Relaxed point defects in TiPd2 (I4/mmm)

Each is one defect in a periodic cell, named by the atoms that it adds and removes. Nearby atoms may have rearranged, and its site needn't be the most stable one. Unless it was free, the lattice is the bulk crystal's, which may come from another functional.

One Ti vacancy (Pd32Ti15), relaxed in PBEsol:
47
Lattice="-8.0656 1.6131 -4.2963 -3.2262 3.2262 8.5925 -3.2262 9.6787 0" pbc="T T T"
Pd -9.657 6.541 -2.951
Pd -9.749 9.784 -2.994
Pd -6.568 3.035 -2.913
Pd -4.907 4.698 -1.411
Pd -8.008 4.887 -1.388
Pd -4.815 1.577 -1.295
Pd -8.107 8.199 -1.328
Pd -11.248 11.21 -1.146
Ti -9.675 6.453 -0.116
Ti -3.227 6.491 -0.089
Ti -3.187 3.17 0.02
Ti -6.385 6.523 -0.045
Ti -6.454 3.222 0.068
Ti -9.688 9.674 0.142
Ti -6.426 9.656 0.072
Pd -4.778 4.87 1.314
Pd -4.662 8.199 1.319
Pd -1.431 1.408 1.416
Pd -8.012 4.938 1.353
Pd -8.188 7.928 1.401
Pd -11.301 8.012 1.356
Pd -8.086 11.246 1.405
Pd -11.421 11.393 1.525
Pd -3.097 3.125 2.771
Pd -6.432 3.272 2.892
Pd -3.217 6.506 2.941
Pd -6.33 6.59 2.895
Pd -6.506 9.58 2.943
Pd -13.087 13.11 2.88
Pd -9.856 6.319 2.978
Pd -9.74 9.648 2.982
Ti -4.83 4.844 4.154
Ti -8.092 4.862 4.224
Ti -8.064 11.296 4.229
Ti -1.613 1.613 4.296
Ti -8.134 7.995 4.341
Ti -11.331 11.348 4.276
Ti -11.291 8.027 4.385
Ti -4.843 8.065 4.412
Pd -3.27 3.308 5.442
Pd -6.412 6.319 5.625
Pd -9.703 12.941 5.591
Pd -6.51 9.631 5.685
Pd -9.611 9.82 5.707
Pd -4.861 7.977 7.247
Pd -7.95 11.483 7.21
Pd -4.769 4.734 7.29

One Pd vacancy (Pd31Ti16), relaxed in PBEsol:
47
Lattice="-8.0656 1.6131 -4.2963 -3.2262 3.2262 8.5925 -3.2262 9.6787 0" pbc="T T T"
Pd -6.585 3.097 -2.858
Pd -9.686 6.445 -2.918
Pd -9.779 9.794 -2.848
Pd -4.764 1.649 -1.367
Pd -4.831 4.759 -1.362
Pd -8.063 8.083 -1.382
Pd -8.042 4.892 -1.332
Ti -9.703 9.696 -0.082
Ti -6.483 3.201 -0.049
Ti -3.249 6.427 0.033
Ti -9.685 6.455 0.002
Ti -6.446 9.681 0.04
Ti -12.883 12.875 -0.041
Ti -3.18 3.2 0.05
Ti -6.429 6.479 0.064
Pd -11.292 11.264 1.183
Pd -11.308 8.061 1.328
Pd -8.141 8.114 1.325
Pd -8.097 11.293 1.344
Pd -1.477 1.482 1.45
Pd -4.907 4.744 1.358
Pd -8.087 4.849 1.372
Pd -4.695 8.218 1.44
Pd -3.196 3.17 2.917
Pd -3.271 6.394 2.912
Pd -6.434 6.514 2.88
Pd -6.519 9.661 2.946
Pd -6.543 3.163 2.957
Pd -9.674 6.489 2.967
Pd -9.746 9.716 2.968
Pd -12.839 12.818 2.972
Ti -4.826 8.09 4.238
Ti -4.844 4.807 4.264
Ti -8.051 4.86 4.314
Ti -8.092 8.041 4.345
Ti -11.288 8.069 4.341
Ti -8.077 11.289 4.297
Ti -11.312 11.307 4.424
Pd -6.363 6.493 5.607
Pd -3.174 3.176 5.66
Pd -9.631 9.665 5.678
Pd -6.472 9.683 5.663
Pd -9.645 12.92 5.661
Pd -4.824 4.849 7.265
Pd -4.793 8.112 7.263
Pd -8.079 11.283 7.283
Ti -3.197 3.207 8.469
